Relaxed structures from a DFT study of the aqueous cleavage of the Si-N bond of SiF3-N(SiH3)2 (a cluster model of silicon nitride) by acid hydrolysis with H3O⁺; 3 further explicit waters

They can include metastable forms and fragments. Learned potentials proposed many of the starting structures.

The reactants' complex (3 F, 15 H, 1 N, 4 O and 3 Si atoms, charge +1, singlet), relaxed in B3LYP-D4 in a continuum of water:
26
pbc="F F F"
F 0.94 -2.223 0.772
Si -0.518 -1.911 1.34
F -1.302 -3.28 1.09
F -0.37 -1.774 2.914
N -1.318 -0.626 0.621
Si -1.624 0.937 1.399
Si -1.988 -0.793 -1.013
O 1.841 -1.322 -1.929
O 1.527 0.428 1.89
O 2.021 0.882 -0.615
O 0.479 2.681 -1.616
H -1.555 0.781 2.866
H -2.989 1.34 0.982
H -0.667 1.962 0.937
H -1.745 0.477 -1.734
H -3.443 -1.057 -0.952
H -1.289 -1.918 -1.675
H 1.807 0.717 0.367
H 1.573 -2.02 -1.308
H 1.15 -1.315 -2.611
H 1.543 1.242 2.419
H 2.23 -0.126 2.267
H 1.914 0.007 -1.137
H 1.381 1.58 -1.002
H -0.414 2.346 -1.801
H 0.816 2.986 -2.474

The products' complex (3 F, 15 H, 1 N, 4 O and 3 Si atoms, charge +1, singlet), relaxed in B3LYP-D4 in a continuum of water:
26
pbc="F F F"
F 1.705 0.551 1.723
Si 2.408 -0.879 1.737
F 3.653 -0.764 2.715
F 3.008 -1.062 0.274
N -0.52 0.906 -0.839
Si -2.051 1.186 -1.802
Si 0.789 2.186 -0.935
O 0.287 -1.705 -1.503
O -1.544 0.338 1.729
O -0.794 -2.245 1.016
O 1.452 -2.052 2.193
H -2.988 0.123 -1.396
H -1.658 1.096 -3.22
H -2.519 2.535 -1.43
H 2.079 1.481 -0.987
H 0.514 2.93 -2.181
H 0.622 3.032 0.258
H 1.244 -1.872 -1.518
H -0.05 -2.062 -2.34
H -0.134 -0.032 -1.126
H -2.459 0.618 1.89
H -1.041 0.638 2.504
H -1.198 -1.382 1.259
H -0.528 -2.142 0.074
H 0.53 -2.183 1.742
H -0.808 0.762 0.163

An intermediate (3 F, 15 H, 1 N, 4 O and 3 Si atoms, charge +1, singlet), relaxed in B3LYP-D4 in a continuum of water:
26
pbc="F F F"
F 2.09 -1.756 -1.161
Si 1.15 -0.453 -0.627
F 0.083 0.872 -0.182
F 1.49 0.369 -1.999
N 2.093 -0.208 0.804
Si 3.647 -1.004 0.945
Si 1.48 0.78 2.113
O -2.431 -1.036 0.446
O -1.663 2.022 -1.608
O -0.243 -1.414 -0.654
O -3.733 0.587 -1.163
H 3.534 -2.464 1.184
H 4.348 -0.41 2.111
H 4.493 -0.774 -0.25
H 2.347 0.543 3.293
H 1.515 2.233 1.814
H 0.098 0.397 2.49
H -2.287 -0.59 1.301
H -2.981 -0.418 -0.135
H -1.484 -1.183 -0.019
H -1.402 2.001 -2.549
H -2.527 1.472 -1.494
H -0.935 1.573 -1.066
H -0.106 -2.346 -0.886
H -4.474 1.08 -0.768
H -4.101 0.128 -1.939

An intermediate (3 F, 15 H, 1 N, 4 O and 3 Si atoms, charge +1, singlet), relaxed in B3LYP-D4 in a continuum of water:
26
pbc="F F F"
F 0.554 -3.028 -0.398
Si 1.501 -1.709 -0.291
F 2.733 -2.46 -1.119
F 2.43 -1.554 1.038
N 0.064 -0.863 0.761
Si 0.599 0.612 1.689
Si -0.855 -2.026 1.825
O -2.342 0.128 -0.69
O 0.126 3.502 -0.943
O -0.473 1.283 -2.051
O 1.357 -0.483 -1.401
H 1.057 0.138 3.009
H -0.591 1.476 1.818
H 1.672 1.285 0.936
H -1.833 -2.743 0.991
H 0.127 -2.917 2.468
H -1.541 -1.193 2.838
H -2.924 0.678 -0.141
H -0.658 -0.54 0.09
H -2.93 -0.47 -1.18
H 0.992 3.459 -0.503
H 0.201 4.234 -1.577
H -0.222 2.184 -1.614
H -1.293 0.915 -1.574
H 1.986 -0.532 -2.14
H 0.262 0.626 -1.84

An intermediate (3 F, 15 H, 1 N, 4 O and 3 Si atoms, charge +1, singlet), relaxed in B3LYP-D4 in a continuum of water:
26
pbc="F F F"
F -1.26 -1.623 0.777
Si -0.106 -0.886 1.671
F 0.602 -1.82 2.788
F -1.239 -0.309 2.746
N 0.519 0.639 1.21
Si -0.491 2.067 1.396
Si 2.189 0.887 0.727
O 0.718 -1.479 -2.116
O -0.73 0.676 -2.1
O -2.84 -0.085 -1.018
O 1.161 -1.732 0.469
H 0.024 3.097 0.463
H -1.894 1.766 1.037
H -0.443 2.618 2.773
H 2.496 2.315 0.987
H 3.106 0.057 1.539
H 2.418 0.618 -0.712
H 1.553 -1.398 -2.61
H 0.243 -2.224 -2.525
H -0.139 -0.151 -2.162
H -1.65 0.384 -1.649
H -0.911 0.985 -3.006
H -3.258 0.643 -0.527
H -2.539 -0.713 -0.334
H 0.989 -1.707 -0.522
H 1.484 -2.62 0.698

An intermediate (3 F, 15 H, 1 N, 4 O and 3 Si atoms, charge +1, singlet), relaxed in B3LYP-D4 in a continuum of water:
26
pbc="F F F"
F 0.257 2.081 -0.156
Si -0.873 1.046 0.504
F -1.984 0.002 1.183
F -1.903 2.28 0.708
N -0.839 0.061 -1.051
Si -1.623 -1.597 -0.999
Si -1.243 1.039 -2.559
O 1.814 -0.639 -1.194
O -0.122 -1.354 3.204
O 2.743 0.756 1.125
O 0.269 0.557 1.668
H -1.199 -2.233 -2.263
H -3.083 -1.412 -0.964
H -1.075 -2.32 0.161
H 0.039 1.441 -3.162
H -2.062 2.184 -2.127
H -2.009 0.126 -3.429
H 0.205 -0.154 -1.166
H 2.301 -0.172 -0.482
H 2.249 -0.373 -2.019
H 0.682 -1.582 3.7
H -0.346 -2.151 2.694
H 3.092 1.658 1.026
H 3.332 0.313 1.758
H 1.278 0.705 1.51
H 0.1 -0.262 2.329
